Relaxed point defects in Ti3Ga2N (P4132)

Each is one defect in a periodic cell, named by the atoms that it adds and removes. Nearby atoms may have rearranged, and its site needn't be the most stable one. Unless it was free, the lattice is the bulk crystal's, which may come from another functional.

One interstitial O atom (Ga32N16OTi48), relaxed in PBEsol with the lattice free:
97
Lattice="-6.8058 -6.8032 -6.8058 -6.8032 -6.8058 6.8058 -6.8058 6.8058 6.8032" pbc="T T T"
Ti -8.213 -7.065 -4.279
Ti -5.854 -5.465 -3.719
Ti -9.418 -4.857 -3.135
O -6.431 -3.772 -3.054
N -7.694 -5.981 -2.571
Ti -4.739 -3.107 -2.476
Ti -7.097 -4.35 -1.361
Ga -11.436 -5.585 -1.246
Ti -8.794 -6.547 -0.843
N -5.948 -2.51 -0.845
Ga -9.726 -3.898 -0.488
Ti -11.046 -8.235 -0.299
Ti -11.039 -1.44 -0.305
Ti -4.22 -1.41 -0.279
Ti -7.657 -1.991 0.239
Ga -13.138 -6.324 0.445
Ti -12.15 -10.497 0.766
N -9.353 -7.67 0.84
Ti -12.175 -3.683 0.834
Ti -5.368 -3.681 0.813
N -9.34 -0.86 0.828
N -2.538 -0.851 0.844
Ga -8.033 -4.637 1.238
Ti -10.486 -5.97 1.42
Ti -10.462 0.822 1.387
Ti -3.677 0.842 1.409
Ti -9.942 -9.353 1.97
Ti -9.92 -2.566 1.956
Ti -3.124 -2.555 1.963
Ga -12.36 -8.003 2.142
Ga -12.373 -1.258 2.148
Ga -5.572 -1.229 2.157
Ti -8.225 -7.089 2.546
Ti -15.038 -7.038 2.521
N -11.05 -4.259 2.535
N -4.251 -4.252 2.532
Ti -8.221 -0.274 2.532
Ga -14.314 -9.499 2.672
Ga -14.08 -2.927 2.914
Ga -7.267 -2.93 2.906
Ti -12.748 -5.371 3.108
Ti -5.945 -5.384 3.11
Ti -5.953 1.422 3.106
Ti -16.155 -4.821 3.654
Ti -9.347 -4.834 3.662
Ti -9.371 1.969 3.658
Ga -10.669 -7.284 3.878
Ga -10.665 -0.492 3.85
Ga -3.881 -0.488 3.86
N -7.646 -5.96 4.239
N -14.458 -5.941 4.232
Ti -11.626 -3.131 4.236
Ti -4.82 -3.129 4.231
N -7.652 0.853 4.229
Ti -4.833 3.675 4.239
Ga -15.81 -8.968 4.627
Ga -15.78 -2.177 4.609
Ga -8.975 -2.182 4.596
Ti -13.316 -7.592 4.837
Ti -6.527 -0.855 4.801
Ti -13.329 -0.833 4.813
Ti -13.88 -4.251 5.361
Ti -7.073 -4.262 5.351
Ti -7.073 2.547 5.361
Ga -18.228 -5.58 5.551
Ga -11.427 -5.574 5.564
Ga -11.395 1.191 5.592
Ti -15.578 -6.527 5.941
Ti -8.761 -6.524 5.95
N -12.758 -2.552 5.93
N -5.949 -2.551 5.921
Ti -8.772 0.276 5.926
N -5.945 4.247 5.937
Ga -16.521 -3.88 6.3
Ga -9.736 -3.872 6.303
Ga -9.712 2.933 6.322
Ti -11.061 -1.431 6.507
Ti -7.66 -1.972 7.017
Ti -14.455 -1.983 7.057
Ti -7.638 4.827 7.066
Ga -19.915 -6.338 7.261
Ga -13.127 -6.323 7.271
Ga -13.136 0.461 7.275
Ti -12.186 -3.677 7.638
N -9.372 -0.832 7.615
Ga -14.83 -4.632 8.012
Ga -8.039 -4.65 7.983
Ga -8.022 2.187 8.012
Ti -10.48 0.857 8.214
Ti -9.97 -2.544 8.755
Ga -12.391 -1.229 8.965
N -17.832 -4.255 9.293
N -11.066 -4.255 9.334
Ga -14.08 -2.936 9.713
Ga -10.683 -0.468 10.655
Ga -15.749 -2.171 11.419
Ti -13.324 -0.857 11.617
